Relaxed surfaces of TeLa2Ga2 (R-3m)

Miller indices refer to the conventional cell with roughly a = 4.4 Å, c = 25.6 Å. A slab's termination, or an adsorbate's site, needn't be the most stable one. Unless it was free, the lattice is the bulk crystal's, which may come from another functional.

A (01-15) slab (6 Ga, 6 La and 3 Te atoms), relaxed in RPBE:
15
Lattice="4.4347 0 0 2.2174 10.6595 0 0 0 22.4446" pbc="T T F"
Ga 4.435 3.787 7.947
Te 4.435 8.467 7.896
La 2.217 5.968 8.062
La 4.435 0.257 8.459
Ga 2.217 2.605 8.573
Ga 2.217 1.326 10.872
La 4.435 3.598 11.177
Te 2.217 6.047 11.222
La 4.435 8.496 11.267
Ga 4.435 0.108 11.572
Ga 2.217 9.489 13.871
La 2.217 1.177 13.986
La 2.217 6.126 14.383
Te 4.435 3.627 14.549
Ga 4.435 8.306 14.497

A (01-15) slab with N added as an adsorbate (12 Ga, 12 La, 1 N and 6 Te atoms), relaxed in RPBE with the first 16 atoms held:
31
Lattice="8.8694 0 0 2.2174 10.6595 0 0 0 22.4446" pbc="T T F"
Te 4.435 8.467 6.646
Te 8.869 8.467 6.646
Ga 4.435 3.787 6.697
Ga 8.869 3.787 6.697
La 2.217 5.968 6.812
La 6.652 5.968 6.812
La 4.435 0.257 7.209
La 8.869 0.257 7.209
Ga 2.217 2.605 7.323
Ga 6.652 2.605 7.323
Ga 2.217 1.326 9.622
Ga 6.652 1.326 9.622
La 4.435 3.598 9.927
La 8.869 3.598 9.927
Te 2.217 6.047 9.972
Te 6.652 6.047 9.972
La 4.43 8.525 10.036
La 8.874 8.529 10.03
Ga 8.871 0.063 10.214
Ga 4.435 0.107 10.302
Ga 6.657 9.329 12.475
Ga 2.211 9.319 12.554
La 1.963 1.136 12.958
La 6.899 1.14 12.956
La 2.259 6.116 13.133
La 6.613 6.102 13.15
Te 8.875 3.827 13.215
Te 4.428 3.622 13.314
Ga 4.473 8.234 13.292
Ga 8.83 8.187 13.266
N 8.863 0.388 13.567

A (01-15) slab with N added as an adsorbate (12 Ga, 12 La, 1 N and 6 Te atoms), relaxed in RPBE with the first 16 atoms held:
31
Lattice="8.8694 0 0 2.2174 10.6595 0 0 0 22.4446" pbc="T T F"
Te 4.435 8.467 6.646
Te 8.869 8.467 6.646
Ga 4.435 3.787 6.697
Ga 8.869 3.787 6.697
La 2.217 5.968 6.812
La 6.652 5.968 6.812
La 4.435 0.257 7.209
La 8.869 0.257 7.209
Ga 2.217 2.605 7.323
Ga 6.652 2.605 7.323
Ga 2.217 1.326 9.622
Ga 6.652 1.326 9.622
La 4.435 3.598 9.927
La 8.869 3.598 9.927
Te 2.217 6.047 9.972
Te 6.652 6.047 9.972
La 4.439 8.517 10.022
Ga 8.864 0.147 10.331
Ga 4.407 0.186 10.337
La 8.896 8.486 10.314
N 9.799 7.95 12.366
Ga 6.565 9.597 12.609
La 2.158 1.262 12.736
La 6.555 1.361 12.745
Ga 2.152 9.62 12.746
La 2.124 6.304 13.209
La 6.623 6.269 13.159
Te 4.411 3.746 13.306
Te 8.811 3.73 13.317
Ga 4.44 8.481 13.353
Ga 8.683 8.72 13.949

A (01-15) slab with N added as an adsorbate (12 Ga, 12 La, 1 N and 6 Te atoms), relaxed in RPBE with the first 16 atoms held:
31
Lattice="8.8694 0 0 2.2174 10.6595 0 0 0 22.4446" pbc="T T F"
Te 4.435 8.467 6.646
Te 8.869 8.467 6.646
Ga 4.435 3.787 6.697
Ga 8.869 3.787 6.697
La 2.217 5.968 6.812
La 6.652 5.968 6.812
La 4.435 0.257 7.209
La 8.869 0.257 7.209
Ga 2.217 2.605 7.323
Ga 6.652 2.605 7.323
Ga 2.217 1.326 9.622
Ga 6.652 1.326 9.622
La 4.435 3.598 9.927
La 8.869 3.598 9.927
Te 2.217 6.047 9.972
Te 6.652 6.047 9.972
La 4.433 8.498 9.984
La 8.869 8.481 10.029
Ga 4.426 0.103 10.289
Ga 8.876 0.116 10.295
Ga 2.116 9.519 12.556
Ga 6.756 9.562 12.58
La 2.187 1.195 12.715
La 6.687 1.242 12.715
Te 4.422 3.481 13.251
Te 8.883 3.641 13.33
La 2.402 6.182 13.267
La 6.472 6.169 13.265
Ga 4.44 8.787 13.343
Ga 8.864 8.368 13.398
N 4.441 6.923 13.78

A (01-15) slab (12 Ga, 12 La and 6 Te atoms), relaxed in RPBE with the first 16 atoms held:
30
Lattice="8.8694 0 0 2.2174 10.6595 0 0 0 22.4446" pbc="T T F"
Te 4.435 8.467 6.646
Te 8.869 8.467 6.646
Ga 4.435 3.787 6.697
Ga 8.869 3.787 6.697
La 2.217 5.968 6.812
La 6.652 5.968 6.812
La 4.435 0.257 7.209
La 8.869 0.257 7.209
Ga 2.217 2.605 7.323
Ga 6.652 2.605 7.323
Ga 2.217 1.326 9.622
Ga 6.652 1.326 9.622
La 4.435 3.598 9.927
La 8.869 3.598 9.927
Te 2.217 6.047 9.972
Te 6.652 6.047 9.972
La 4.434 8.498 10.016
La 8.869 8.499 10.02
Ga 4.435 0.122 10.324
Ga 8.87 0.121 10.323
Ga 2.218 9.48 12.617
Ga 6.651 9.478 12.614
La 2.216 1.177 12.73
La 6.653 1.176 12.732
La 2.218 6.127 13.135
La 6.651 6.129 13.133
Ga 4.433 8.306 13.25
Te 4.435 3.624 13.303
Te 8.868 3.631 13.297
Ga 8.87 8.313 13.26
